Relaxed point defects in ZrOSe (P213)

Each is one defect in a periodic cell, named by the atoms that it adds and removes. Nearby atoms may have rearranged, and its site needn't be the most stable one. Unless it was free, the lattice is the bulk crystal's, which may come from another functional.

One interstitial Li atom (LiO16Se16Zr16, charge +1), loosely relaxed in r2SCAN:
49
Lattice="5.8453 -5.8453 -5.8453 5.8453 5.8453 -5.8453 5.8453 -5.8453 5.8453" pbc="T T T"
O 12.558 -0.884 -9.573
Zr 11.218 -2.467 -9.145
Zr 8.312 -0.425 -8.282
O 9.62 -2.039 -7.824
Se 10.762 0.922 -7.79
O 7.902 -4.956 -6.673
O 13.744 -4.943 -6.685
Se 12.605 -1.964 -6.705
Se 6.75 -1.9 -6.715
O 7.889 0.895 -6.682
Se 6.776 3.878 -6.723
Zr 9.212 2.467 -6.255
Zr 9.297 -3.343 -6.191
Zr 12.175 -5.356 -5.36
Zr 6.29 -5.427 -5.281
Zr 6.289 0.51 -5.343
Se 15.54 -6.759 -4.861
Se 9.653 -6.717 -4.91
O 4.988 -3.798 -4.935
O 10.846 -3.774 -4.887
Se 9.702 -0.91 -4.868
O 4.963 2.074 -4.914
O 12.551 -6.68 -3.774
Se 7.849 -3.835 -3.808
Se 13.713 -3.816 -3.809
O 6.711 -0.855 -3.769
Se 7.84 2.024 -3.808
Zr 11.149 -8.207 -3.404
Zr 5.408 -2.465 -3.341
Zr 11.258 -2.432 -3.304
Zr 8.302 -6.27 -2.402
Zr 2.524 -0.503 -2.45
Zr 8.282 -0.44 -2.445
O 9.624 -7.859 -2.009
O 3.825 -2.054 -2
O 9.641 -2.015 -2.005
Se 10.699 0.926 -1.957
Se 10.761 -4.901 -1.944
Se 4.918 0.934 -1.933
Li 12.739 -9.785 -1.839
Se 6.767 -1.969 -0.888
O 7.894 -4.941 -0.831
Zr 9.218 -9.199 -0.392
Zr 9.238 -3.343 -0.434
Zr 6.301 -5.365 0.491
O 4.954 -3.765 0.913
Se 9.698 -6.765 0.972
Se 7.861 -3.809 1.968
O 6.733 -6.681 2.102

One interstitial Li atom (LiO16Se16Zr16, charge -1), loosely relaxed in r2SCAN:
49
Lattice="5.8453 -5.8453 -5.8453 5.8453 5.8453 -5.8453 5.8453 -5.8453 5.8453" pbc="T T T"
O 12.596 -0.941 -9.386
Zr 8.394 -0.401 -8.392
O 9.65 -2.019 -7.862
O 7.968 0.884 -6.755
Se 6.816 3.698 -6.811
O 7.834 -4.909 -6.722
Se 12.64 -2.005 -6.686
Zr 9.265 -3.387 -6.291
Zr 15.064 -3.387 -6.259
Li 6.419 -3.683 -6.079
Zr 12.172 -5.392 -5.407
Zr 6.325 0.518 -5.415
Zr 6.33 -5.903 -5.329
O 10.838 -3.81 -4.964
Se 9.668 -6.769 -4.916
Se 9.704 -0.934 -4.913
Se 7.805 -3.88 -3.919
Se 13.696 -3.823 -3.859
Se 7.87 2.001 -3.853
O 12.573 -6.698 -3.828
O 6.733 -0.864 -3.82
Zr 5.394 -2.454 -3.371
Zr 11.239 -2.473 -3.38
Zr 5.391 3.335 -3.342
Zr 8.326 -0.453 -2.496
Zr 8.37 -6.308 -2.387
Zr 2.452 -0.442 -2.415
O 9.673 -7.909 -2.026
Se 4.972 -4.909 -2.001
Se 10.764 -4.889 -1.999
O 3.82 -2.057 -2.027
O 9.659 -2.03 -2.036
Se 4.91 0.897 -1.989
Se 12.631 -7.594 -1.025
O 7.893 -4.939 -0.856
Se 6.788 -1.98 -0.937
O 7.896 0.872 -0.887
Zr 3.432 -3.406 -0.468
Zr 9.223 -3.373 -0.439
Zr 6.323 -5.401 0.478
O 10.802 -9.597 0.877
Se 9.694 -6.747 0.939
O 4.992 -3.811 0.885
O 10.808 -3.812 0.869
Se 9.684 -0.946 0.932
Se 7.845 -3.815 2.006
O 6.703 -6.686 2.091
Zr 5.389 -2.456 2.454
Se 4.935 -4.906 3.88

One interstitial Li atom (LiO16Se16Zr16, atomic moments summing to 0.7 μB), loosely relaxed in r2SCAN:
49
Lattice="5.8453 -5.8453 -5.8453 5.8453 5.8453 -5.8453 5.8453 -5.8453 5.8453" pbc="T T T"
O 12.623 -0.998 -9.435
Zr 11.214 -2.528 -9.139
Zr 8.379 -0.394 -8.354
O 9.643 -2.036 -7.833
Se 6.834 -1.75 -6.777
O 7.806 -4.908 -6.682
Se 12.642 -2.006 -6.684
O 7.951 0.924 -6.73
Se 6.796 3.818 -6.747
Zr 15.066 -3.423 -6.296
Zr 9.248 -3.368 -6.226
Zr 12.166 -5.385 -5.382
Zr 6.316 0.524 -5.38
Zr 6.346 -5.677 -5.187
O 5.135 -3.802 -5.129
Se 15.558 -6.789 -4.888
Se 9.67 -6.743 -4.913
O 10.845 -3.791 -4.925
Se 9.71 -0.941 -4.902
O 4.939 2.039 -4.931
Se 13.741 -3.829 -3.858
O 12.586 -6.692 -3.803
Se 7.865 -3.874 -3.805
O 6.707 -0.874 -3.803
Se 7.85 1.995 -3.829
Zr 5.417 -2.494 -3.411
Zr 11.249 -2.46 -3.336
Zr 8.286 -0.478 -2.485
Zr 8.378 -6.31 -2.365
Zr 2.475 -0.455 -2.433
Se 10.678 0.875 -2.102
O 9.691 -7.906 -2.02
Se 4.968 -4.918 -2.008
Se 10.791 -4.892 -1.961
O 3.82 -2.041 -2.05
O 9.65 -2.04 -2.015
Se 4.889 0.906 -1.948
Li 12.158 -9.652 -0.908
Se 6.763 -1.992 -0.916
O 7.882 0.859 -0.878
O 7.907 -4.962 -0.818
Zr 3.413 -3.37 -0.468
Zr 9.225 -3.37 -0.428
Zr 6.317 -5.394 0.492
Se 9.71 -6.791 0.936
O 4.975 -3.792 0.857
Se 7.822 -3.819 2.031
O 6.736 -6.709 2.091
Zr 5.377 -2.428 2.415
